Relaxed surfaces of Sc3Te4 (R-3m)

Miller indices refer to the conventional cell with roughly a = 4.1 Å, c = 40.6 Å. A slab's termination, or an adsorbate's site, needn't be the most stable one. Unless it was free, the lattice is the bulk crystal's, which may come from another functional.

A (0001) slab (3 Sc and 4 Te atoms), relaxed in r2SCAN+rVV10:
7
Lattice="4.113 0 0 -2.0565 3.562 0 0 0 25.2167" pbc="T T F"
Te 0 0 7.445
Sc 0 2.375 8.987
Te 2.057 1.187 10.875
Sc 0 0 12.608
Te 0 2.375 14.341
Sc 2.057 1.187 16.23
Te 0 0 17.771

A (10-11) slab (24 Sc and 32 Te atoms), relaxed in r2SCAN+rVV10:
56
Lattice="8.2261 0 0 -2.0565 13.6671 0 0 0 29.0941" pbc="T T F"
Te 6.171 10.893 6.926
Te 2.054 9.197 7.513
Sc 6.169 13.532 7.98
Te 2.076 1.698 8.336
Te 6.152 1.7 8.338
Sc 0.068 10.427 8.944
Sc 4.042 10.433 8.935
Sc 0.005 3.402 9.607
Sc 4.108 3.388 9.628
Te 2.055 12.229 10.01
Te 2.051 5.264 10.28
Te 6.175 5.259 10.279
Te 6.17 12.156 10.391
Sc 2.095 0.378 11.002
Sc 6.13 0.376 11.002
Te 0.003 8.836 11.31
Te 4.11 8.845 11.3
Te -0.001 2.124 12.129
Te 4.114 2.157 12.128
Sc 2.056 10.445 12.481
Sc 6.17 10.301 12.609
Sc 2.045 4.173 12.942
Sc 6.18 4.174 12.945
Te -0.009 12.413 13.554
Te 4.122 12.413 13.553
Te 4.112 5.837 13.944
Te 0.001 5.78 14.072
Sc 4.113 0.596 14.474
Sc 0 0.642 14.62
Te 2.056 9.125 15.022
Te 6.171 9.068 15.15
Te 2.066 2.491 15.541
Te 6.16 2.492 15.541
Sc 4.102 10.731 16.149
Sc 0.012 10.732 16.153
Sc 4.112 4.604 16.485
Sc 0 4.46 16.613
Te 6.169 12.748 16.966
Te 2.058 12.781 16.965
Te 2.053 6.069 17.784
Te 6.172 6.06 17.794
Sc 2.018 0.86 18.092
Sc 6.209 0.862 18.092
Te 4.113 2.748 18.704
Te 0.006 9.641 18.814
Te 4.107 9.646 18.815
Te 0.002 2.676 19.084
Sc 2.052 11.503 19.487
Sc 6.174 11.517 19.466
Sc 1.989 4.478 20.15
Sc 6.241 4.472 20.159
Te -0.019 13.207 20.759
Te 4.131 13.205 20.756
Sc 4.113 1.373 21.114
Te 0.003 5.708 21.581
Te 4.112 4.012 22.169

A (10-17) slab (12 Sc and 16 Te atoms), relaxed in r2SCAN+rVV10:
28
Lattice="4.113 0 0 -2.0565 15.9517 0 0 0 24.7262" pbc="T T F"
Te 2.057 14.715 7.052
Te 0 6.78 7.641
Te 0 2.77 7.695
Sc 2.057 0.418 7.752
Te 0 10.784 7.943
Sc 2.057 4.776 8.156
Sc 2.057 8.832 8.29
Te 2.057 0.398 10.587
Sc 0 6.677 10.632
Sc 0 2.308 10.733
Sc 0 10.994 10.768
Te 2.057 4.565 10.935
Te 2.057 8.742 11.104
Te 2.057 12.893 11.095
Te 0 2.307 13.631
Te 0 6.458 13.622
Te 0 10.635 13.791
Sc 2.057 4.206 13.958
Sc 2.057 12.892 13.994
Sc 2.057 8.524 14.094
Te 0 14.802 14.139
Sc 0 6.368 16.437
Sc 0 10.424 16.57
Te 2.057 4.416 16.783
Te 2.057 12.43 17.031
Sc 0 14.782 16.974
Te 2.057 8.42 17.085
Te 0 0.486 17.674
